Relaxed structures from a DFT study of the Mo vacancy at the 1/2⟨111⟩ edge dislocation in Mo (Im-3m)

They can include metastable forms and reference structures, such as a clean host or a free molecule. Learned potentials proposed many of the starting structures, and made any amorphous part.

The defect in the dipole's cell (Mo608), relaxed in PBEsol with the first 428 atoms held:
608
Lattice="39.4671 0 0 0.48 30.9928 -2.5555 0 0 7.6665" pbc="T T T"
Mo 0.737 15.525 -1.279
Mo 19.166 15.548 -1.276
Mo 3.352 15.666 -1.283
Mo 16.553 15.688 -1.271
Mo 5.978 15.79 -1.285
Mo 13.926 15.808 -1.269
Mo 8.623 15.868 -1.281
Mo 11.278 15.875 -1.274
Mo 19.305 20.083 -1.265
Mo 3.249 20.169 -1.292
Mo 16.651 20.191 -1.264
Mo 5.921 20.255 -1.288
Mo 8.605 20.305 -1.281
Mo 11.294 20.31 -1.274
Mo 13.979 20.27 -1.267
Mo 19.516 24.539 -1.283
Mo 3.116 24.606 -1.279
Mo 16.776 24.633 -1.279
Mo 5.853 24.684 -1.278
Mo 8.585 24.732 -1.278
Mo 11.314 24.739 -1.277
Mo 14.043 24.704 -1.277
Mo 39.632 28.833 -1.274
Mo 19.711 28.874 -1.284
Mo 2.982 28.958 -1.275
Mo 16.897 29.002 -1.282
Mo 5.782 29.067 -1.276
Mo 8.563 29.141 -1.276
Mo 14.105 29.103 -1.283
Mo 11.332 29.156 -1.281
Mo 7.921 9.15 -0.061
Mo 0.536 0.027 -0.001
Mo 17.433 0.123 -0.001
Mo 3.369 0.162 -0.002
Mo 6.193 0.287 -0.003
Mo 14.602 0.259 -0.001
Mo 8.998 0.365 -0.001
Mo 11.792 0.355 -0.001
Mo 26 4.092 0.002
Mo 28.751 4.053 -0.001
Mo 31.499 4.063 -0.003
Mo 34.255 4.121 -0.004
Mo 23.237 4.174 0.003
Mo 37.024 4.211 -0.005
Mo 0.342 4.321 -0.009
Mo 20.457 4.281 0.006
Mo 3.151 4.448 -0.015
Mo 17.654 4.41 0.012
Mo 6.005 4.602 -0.018
Mo 14.806 4.567 0.015
Mo 11.882 4.737 0
Mo 8.942 4.756 -0.001
Mo 26.061 8.509 -0.007
Mo 28.769 8.474 -0.003
Mo 31.477 8.481 0.001
Mo 34.185 8.527 0.005
Mo 23.36 8.578 -0.009
Mo 36.887 8.604 0.007
Mo 20.668 8.673 -0.008
Mo 39.581 8.703 0.005
Mo 2.783 8.817 0
Mo 17.996 8.785 -0.003
Mo 15.368 8.926 0.015
Mo 5.402 8.957 -0.021
Mo 10.372 9.237 0.008
Mo 23.472 13.054 -0.015
Mo 20.845 13.179 -0.012
Mo 39.395 13.207 0.009
Mo 2.541 13.349 0.006
Mo 18.233 13.32 -0.008
Mo 5.145 13.5 0.004
Mo 15.631 13.474 -0.004
Mo 7.76 13.626 0.002
Mo 13.021 13.609 -0.001
Mo 10.391 13.67 0
Mo 2.426 17.883 -0.013
Mo 18.353 17.864 0.012
Mo 5.066 17.995 -0.012
Mo 15.719 17.981 0.014
Mo 7.724 18.072 -0.007
Mo 10.396 18.096 0.002
Mo 13.065 18.064 0.01
Mo 2.286 22.367 -0.008
Mo 15.813 22.448 0.007
Mo 18.508 22.36 0.006
Mo 4.986 22.452 -0.007
Mo 7.693 22.509 -0.004
Mo 10.401 22.529 0.001
Mo 13.109 22.507 0.004
Mo 2.124 26.756 0.004
Mo 18.688 26.756 -0.007
Mo 4.898 26.854 0.002
Mo 7.657 26.924 0.001
Mo 10.407 26.95 0
Mo 13.156 26.926 -0.003
Mo 15.914 26.857 -0.004
Mo 21.696 30.924 -0.001
Mo 38.594 30.931 -0.001
Mo 12.836 9.119 0.058
Mo 4.847 6.682 1.25
Mo 7.726 6.818 1.226
Mo 30.587 1.847 1.276
Mo 25.041 1.926 1.281
Mo 27.819 1.855 1.279
Mo 33.362 1.905 1.274
Mo 22.242 2.038 1.281
Mo 36.157 2.006 1.274
Mo 38.969 2.127 1.272
Mo 19.421 2.17 1.283
Mo 2.33 2.26 1.269
Mo 16.58 2.319 1.285
Mo 5.179 2.408 1.269
Mo 8.033 2.543 1.271
Mo 13.721 2.477 1.281
Mo 10.875 2.571 1.279
Mo 25.12 6.316 1.276
Mo 27.85 6.268 1.276
Mo 30.578 6.262 1.276
Mo 33.309 6.298 1.277
Mo 22.385 6.396 1.278
Mo 36.044 6.367 1.277
Mo 19.643 6.496 1.283
Mo 38.785 6.46 1.275
Mo 2.066 6.567 1.267
Mo 16.886 6.612 1.296
Mo 14.068 6.742 1.31
Mo 11.056 6.852 1.3
Mo 27.882 10.699 1.27
Mo 30.571 10.69 1.277
Mo 33.258 10.725 1.284
Mo 22.534 10.842 1.262
Mo 25.2 10.752 1.264
Mo 35.934 10.801 1.29
Mo 38.594 10.906 1.29
Mo 1.764 11.03 1.288
Mo 19.887 10.957 1.265
Mo 17.268 11.093 1.27
Mo 4.369 11.178 1.281
Mo 14.681 11.264 1.281
Mo 6.945 11.353 1.271
Mo 12.107 11.42 1.286
Mo 9.524 11.462 1.274
Mo 20.036 15.499 1.276
Mo 1.608 15.573 1.275
Mo 17.425 15.642 1.284
Mo 4.225 15.71 1.271
Mo 6.857 15.822 1.271
Mo 14.804 15.772 1.287
Mo 9.509 15.879 1.276
Mo 12.163 15.86 1.284
Mo 4.138 20.201 1.263
Mo 14.872 20.248 1.29
Mo 17.538 20.157 1.291
Mo 6.814 20.276 1.27
Mo 9.502 20.311 1.276
Mo 12.19 20.302 1.284
Mo 4.029 24.635 1.277
Mo 17.689 24.604 1.276
Mo 6.765 24.704 1.276
Mo 9.495 24.739 1.278
Mo 12.223 24.732 1.278
Mo 14.953 24.684 1.278
Mo 20.653 28.828 1.27
Mo 1.106 28.876 1.282
Mo 3.917 28.997 1.28
Mo 17.833 28.961 1.272
Mo 6.712 29.097 1.28
Mo 12.255 29.145 1.275
Mo 15.033 29.074 1.272
Mo 9.486 29.154 1.278
Mo 37.95 4.246 2.55
Mo 1.275 4.361 2.545
Mo 4.096 4.495 2.539
Mo 6.971 4.659 2.537
Mo 26.964 8.493 2.55
Mo 21.564 8.639 2.547
Mo 24.26 8.552 2.547
Mo 6.254 9.014 2.521
Mo 8.748 9.203 2.507
Mo 21.718 13.135 2.542
Mo 19.102 13.271 2.546
Mo 3.303 17.923 2.542
Mo 5.95 18.025 2.544
Mo 3.185 22.398 2.547
Mo 5.887 22.475 2.549
Mo 19.617 26.718 2.547
Mo 1.48 0.072 2.554
Mo 18.378 0.075 2.554
Mo 4.312 0.206 2.554
Mo 15.544 0.216 2.554
Mo 7.13 0.321 2.553
Mo 12.727 0.331 2.556
Mo 9.93 0.373 2.554
Mo 24.16 4.143 2.558
Mo 26.917 4.074 2.557
Mo 29.666 4.051 2.554
Mo 32.417 4.078 2.552
Mo 35.176 4.148 2.552
Mo 21.386 4.243 2.561
Mo 18.592 4.365 2.566
Mo 15.761 4.51 2.57
Mo 12.871 4.684 2.567
Mo 9.923 4.78 2.555
Mo 29.671 8.472 2.554
Mo 32.38 8.492 2.558
Mo 35.087 8.55 2.561
Mo 37.787 8.635 2.562
Mo 1.008 8.739 2.56
Mo 18.882 8.746 2.551
Mo 3.665 8.86 2.552
Mo 16.235 8.876 2.562
Mo 13.665 9.045 2.599
Mo 11.18 9.222 2.593
Mo 37.646 13.12 2.566
Mo 0.801 13.253 2.564
Mo 3.409 13.399 2.561
Mo 16.498 13.422 2.551
Mo 6.015 13.547 2.559
Mo 13.892 13.569 2.553
Mo 8.635 13.652 2.557
Mo 11.269 13.661 2.556
Mo 19.227 17.82 2.566
Mo 16.6 17.945 2.569
Mo 13.952 18.041 2.567
Mo 8.614 18.086 2.55
Mo 11.287 18.092 2.56
Mo 19.405 22.326 2.561
Mo 16.712 22.421 2.562
Mo 8.596 22.52 2.553
Mo 11.304 22.526 2.557
Mo 14.012 22.491 2.56
Mo 3.05 26.791 2.558
Mo 16.837 26.826 2.55
Mo 5.819 26.882 2.557
Mo 8.574 26.938 2.556
Mo 11.323 26.948 2.554
Mo 14.074 26.907 2.552
Mo 36.706 30.841 2.555
Mo 22.642 30.876 2.555
Mo 39.539 30.976 2.555
Mo 28.742 1.844 3.833
Mo 25.969 1.896 3.836
Mo 31.511 1.86 3.83
Mo 34.292 1.935 3.829
Mo 23.177 1.997 3.836
Mo 37.092 2.045 3.829
Mo 20.364 2.124 3.837
Mo 0.443 2.17 3.827
Mo 3.277 2.308 3.824
Mo 17.53 2.267 3.84
Mo 14.674 2.425 3.839
Mo 6.132 2.458 3.825
Mo 8.98 2.568 3.826
Mo 11.822 2.555 3.837
Mo 26.031 6.296 3.831
Mo 28.759 6.262 3.831
Mo 31.488 6.269 3.831
Mo 34.22 6.318 3.832
Mo 23.297 6.366 3.832
Mo 36.957 6.397 3.832
Mo 0.233 6.494 3.828
Mo 20.558 6.461 3.835
Mo 2.987 6.605 3.816
Mo 17.809 6.572 3.845
Mo 5.788 6.724 3.801
Mo 8.73 6.847 3.791
Mo 26.093 10.73 3.821
Mo 28.778 10.691 3.827
Mo 31.467 10.697 3.834
Mo 34.152 10.747 3.842
Mo 23.421 10.809 3.817
Mo 36.823 10.834 3.845
Mo 20.767 10.916 3.819
Mo 39.476 10.945 3.845
Mo 18.138 11.045 3.824
Mo 2.636 11.076 3.842
Mo 5.231 11.236 3.833
Mo 15.54 11.203 3.832
Mo 7.805 11.399 3.826
Mo 12.967 11.376 3.841
Mo 10.387 11.468 3.835
Mo 20.905 15.451 3.829
Mo 39.334 15.478 3.833
Mo 2.48 15.62 3.828
Mo 18.296 15.595 3.837
Mo 15.679 15.732 3.841
Mo 5.101 15.752 3.825
Mo 7.739 15.848 3.828
Mo 13.045 15.837 3.841
Mo 10.394 15.881 3.835
Mo 2.362 20.134 3.819
Mo 18.423 20.121 3.846
Mo 5.028 20.23 3.821
Mo 15.762 20.221 3.846
Mo 7.709 20.293 3.827
Mo 10.398 20.313 3.834
Mo 13.085 20.288 3.841
Mo 2.202 24.575 3.833
Mo 18.602 24.572 3.83
Mo 4.942 24.661 3.832
Mo 7.675 24.72 3.832
Mo 10.405 24.741 3.833
Mo 13.133 24.72 3.833
Mo 15.864 24.66 3.832
Mo 21.598 28.781 3.825
Mo 2.045 28.918 3.836
Mo 18.771 28.919 3.827
Mo 4.851 29.034 3.835
Mo 15.964 29.04 3.828
Mo 7.638 29.122 3.835
Mo 13.179 29.128 3.829
Mo 10.409 29.159 3.832
Mo 15.018 6.695 3.86
Mo 12.106 6.833 3.881
Mo 19.324 0.027 5.11
Mo 2.425 0.117 5.11
Mo 5.254 0.248 5.109
Mo 16.488 0.17 5.109
Mo 8.065 0.348 5.109
Mo 13.663 0.298 5.111
Mo 10.86 0.369 5.109
Mo 25.081 4.116 5.113
Mo 27.834 4.061 5.111
Mo 30.582 4.054 5.108
Mo 33.335 4.097 5.107
Mo 22.313 4.207 5.115
Mo 36.099 4.179 5.106
Mo 19.526 4.322 5.119
Mo 38.878 4.283 5.103
Mo 2.211 4.403 5.099
Mo 5.047 4.546 5.093
Mo 16.71 4.458 5.126
Mo 13.843 4.626 5.127
Mo 7.948 4.712 5.099
Mo 10.895 4.772 5.108
Mo 25.16 8.528 5.103
Mo 27.866 8.482 5.106
Mo 30.574 8.474 5.11
Mo 33.283 8.508 5.114
Mo 22.462 8.607 5.102
Mo 35.988 8.576 5.117
Mo 19.774 8.708 5.104
Mo 38.685 8.668 5.117
Mo 1.898 8.776 5.114
Mo 17.114 8.829 5.112
Mo 4.54 8.907 5.101
Mo 14.512 8.981 5.139
Mo 7.095 9.082 5.061
Mo 9.574 9.234 5.087
Mo 22.594 13.093 5.096
Mo 19.972 13.224 5.099
Mo 38.521 13.163 5.121
Mo 1.672 13.3 5.119
Mo 4.277 13.45 5.115
Mo 17.365 13.37 5.104
Mo 14.762 13.523 5.107
Mo 6.886 13.59 5.114
Mo 12.146 13.64 5.111
Mo 9.513 13.667 5.112
Mo 1.55 17.84 5.099
Mo 20.099 17.774 5.12
Mo 17.478 17.906 5.124
Mo 4.184 17.96 5.098
Mo 14.837 18.013 5.123
Mo 6.836 18.051 5.101
Mo 9.504 18.094 5.109
Mo 12.177 18.081 5.118
Mo 4.085 22.426 5.103
Mo 17.611 22.392 5.118
Mo 6.79 22.494 5.105
Mo 9.499 22.527 5.11
Mo 12.207 22.519 5.113
Mo 14.913 22.471 5.117
Mo 1.196 26.72 5.116
Mo 20.548 26.677 5.101
Mo 3.974 26.824 5.113
Mo 17.761 26.792 5.105
Mo 6.739 26.905 5.112
Mo 9.491 26.947 5.111
Mo 12.239 26.94 5.108
Mo 14.993 26.884 5.107
Mo 23.587 30.829 5.11
Mo 37.65 30.886 5.111
Mo 20.75 30.972 5.11
Mo 12.011 9.179 5.168
Mo 6.746 6.771 6.35
Mo 29.665 1.842 6.388
Mo 26.895 1.872 6.391
Mo 32.435 1.88 6.385
Mo 24.11 1.959 6.391
Mo 35.223 1.969 6.385
Mo 21.304 2.08 6.392
Mo 38.03 2.085 6.383
Mo 1.385 2.214 6.382
Mo 18.477 2.218 6.394
Mo 4.227 2.357 6.38
Mo 15.628 2.372 6.396
Mo 7.084 2.505 6.384
Mo 12.77 2.521 6.391
Mo 9.927 2.575 6.386
Mo 24.209 6.34 6.387
Mo 26.94 6.28 6.386
Mo 29.668 6.26 6.387
Mo 32.398 6.281 6.387
Mo 35.132 6.341 6.387
Mo 21.472 6.427 6.389
Mo 37.871 6.428 6.387
Mo 1.149 6.53 6.381
Mo 18.727 6.533 6.397
Mo 3.913 6.644 6.367
Mo 15.956 6.653 6.412
Mo 13.098 6.794 6.433
Mo 9.837 6.851 6.375
Mo 26.987 10.712 6.378
Mo 29.674 10.688 6.385
Mo 32.363 10.709 6.392
Mo 24.31 10.779 6.374
Mo 35.044 10.772 6.399
Mo 21.649 10.878 6.373
Mo 37.71 10.868 6.401
Mo 0.888 10.987 6.401
Mo 19.011 11 6.377
Mo 3.505 11.125 6.396
Mo 16.403 11.146 6.383
Mo 6.089 11.297 6.385
Mo 13.826 11.325 6.396
Mo 8.665 11.438 6.381
Mo 11.248 11.452 6.396
Mo 29.709 19.559 -1.291
Mo 32.248 19.598 -1.295
Mo 27.151 19.662 -1.287
Mo 24.573 19.823 -1.276
Mo 34.812 19.78 -1.295
Mo 37.416 19.94 -1.293
Mo 21.955 19.963 -1.27
Mo 0.587 20.062 -1.293
Mo 31.189 24.045 -1.294
Mo 27.964 24.151 -1.33
Mo 25.073 24.302 -1.309
Mo 34.232 24.251 -1.254
Mo 22.275 24.423 -1.292
Mo 37.057 24.387 -1.269
Mo 39.83 24.506 -1.275
Mo 28.252 28.443 -1.283
Mo 31.084 28.422 -1.275
Mo 33.924 28.527 -1.274
Mo 25.399 28.576 -1.284
Mo 22.545 28.73 -1.286
Mo 36.784 28.685 -1.274
Mo 28.784 12.911 -0.006
Mo 31.457 12.915 0.002
Mo 26.118 12.962 -0.013
Mo 34.122 12.977 0.009
Mo 36.768 13.081 0.011
Mo 31.441 17.342 -0.002
Mo 28.814 17.356 -0.008
Mo 26.194 17.452 0.002
Mo 34.051 17.456 -0.005
Mo 23.588 17.595 0.005
Mo 36.655 17.612 -0.012
Mo 20.978 17.735 0.009
Mo 39.266 17.756 -0.013
Mo 28.926 21.772 -0.021
Mo 31.304 21.778 0.01
Mo 26.467 21.975 -0.043
Mo 33.786 21.97 0.007
Mo 23.878 22.13 -0.012
Mo 36.376 22.143 -0.006
Mo 21.208 22.253 0.002
Mo 39.049 22.267 -0.008
Mo 30.127 26.205 -0.005
Mo 27.198 26.322 -0.013
Mo 33.047 26.301 0.001
Mo 24.315 26.489 -0.015
Mo 35.95 26.492 0.011
Mo 21.485 26.63 -0.012
Mo 38.786 26.635 0.006
Mo 30.144 30.624 -0.001
Mo 27.349 30.669 -0.001
Mo 32.939 30.674 -0.001
Mo 24.53 30.784 -0.001
Mo 35.757 30.79 -0.001
Mo 27.908 15.145 1.273
Mo 30.564 15.127 1.277
Mo 25.27 15.238 1.271
Mo 33.216 15.177 1.281
Mo 35.847 15.294 1.281
Mo 22.652 15.366 1.273
Mo 38.462 15.434 1.278
Mo 30.558 19.523 1.278
Mo 27.988 19.589 1.283
Mo 33.127 19.637 1.268
Mo 25.422 19.757 1.279
Mo 35.693 19.825 1.268
Mo 22.827 19.919 1.286
Mo 20.194 20.046 1.289
Mo 38.298 19.979 1.264
Mo 1.473 20.1 1.263
Mo 28.986 24.145 1.261
Mo 32.29 24.161 1.296
Mo 26.015 24.257 1.253
Mo 35.191 24.307 1.295
Mo 23.2 24.383 1.26
Mo 37.987 24.432 1.286
Mo 1.281 24.542 1.279
Mo 20.435 24.5 1.271
Mo 29.198 28.421 1.272
Mo 32.026 28.442 1.282
Mo 26.353 28.525 1.274
Mo 34.876 28.577 1.28
Mo 23.494 28.68 1.27
Mo 37.734 28.736 1.282
Mo 27.006 12.941 2.545
Mo 24.354 13.024 2.542
Mo 34.922 17.507 2.549
Mo 37.527 17.66 2.546
Mo 0.673 17.8 2.544
Mo 27.306 21.891 2.524
Mo 0.479 22.301 2.548
Mo 25.273 26.434 2.541
Mo 22.424 26.584 2.543
Mo 29.676 12.905 2.553
Mo 32.347 12.93 2.56
Mo 35.007 13.006 2.566
Mo 29.68 17.328 2.556
Mo 27.065 17.406 2.557
Mo 32.307 17.384 2.562
Mo 24.459 17.549 2.565
Mo 21.85 17.69 2.565
Mo 29.775 21.774 2.573
Mo 32.164 21.817 2.585
Mo 34.646 22.04 2.576
Mo 24.757 22.086 2.552
Mo 22.102 22.216 2.557
Mo 37.265 22.188 2.558
Mo 31.111 26.212 2.563
Mo 28.19 26.258 2.558
Mo 34.032 26.375 2.567
Mo 36.902 26.544 2.565
Mo 39.723 26.677 2.562
Mo 28.282 30.646 2.555
Mo 31.074 30.63 2.554
Mo 25.471 30.741 2.554
Mo 33.875 30.707 2.555
Mo 28.793 15.129 3.829
Mo 31.447 15.135 3.835
Mo 26.147 15.204 3.827
Mo 34.092 15.217 3.835
Mo 23.522 15.322 3.828
Mo 36.719 15.341 3.835
Mo 28.863 19.559 3.845
Mo 31.401 19.581 3.844
Mo 26.303 19.719 3.846
Mo 33.961 19.717 3.836
Mo 23.706 19.879 3.842
Mo 36.546 19.887 3.824
Mo 21.078 20.006 3.844
Mo 39.174 20.022 3.82
Mo 26.993 24.199 3.796
Mo 24.134 24.338 3.815
Mo 21.355 24.461 3.825
Mo 38.91 24.471 3.84
Mo 30.143 28.414 3.832
Mo 27.304 28.482 3.828
Mo 32.974 28.479 3.835
Mo 24.446 28.629 3.827
Mo 35.832 28.633 3.838
Mo 38.681 28.783 3.838
Mo 30.137 24.039 3.879
Mo 33.262 24.189 3.876
Mo 36.124 24.35 3.854
Mo 27.894 12.923 5.104
Mo 30.566 12.907 5.111
Mo 25.236 12.993 5.098
Mo 33.235 12.951 5.118
Mo 35.888 13.044 5.121
Mo 30.562 17.33 5.11
Mo 27.935 17.367 5.115
Mo 33.185 17.405 5.105
Mo 25.326 17.5 5.116
Mo 22.719 17.643 5.118
Mo 35.789 17.559 5.102
Mo 38.396 17.709 5.1
Mo 28.453 21.916 5.057
Mo 25.717 22.051 5.093
Mo 35.432 22.102 5.113
Mo 23.006 22.176 5.109
Mo 38.147 22.227 5.105
Mo 1.378 22.336 5.104
Mo 20.312 22.29 5.115
Mo 29.161 26.218 5.107
Mo 32.083 26.25 5.121
Mo 26.233 26.377 5.096
Mo 34.992 26.434 5.119
Mo 23.367 26.539 5.096
Mo 37.847 26.592 5.12
Mo 29.214 30.628 5.109
Mo 32.005 30.646 5.111
Mo 26.412 30.701 5.11
Mo 34.814 30.745 5.11
Mo 32.706 21.955 5.159
Mo 29.68 15.123 6.386
Mo 27.03 15.176 6.384
Mo 32.333 15.151 6.391
Mo 24.397 15.281 6.382
Mo 34.972 15.252 6.393
Mo 21.781 15.411 6.386
Mo 37.591 15.387 6.39
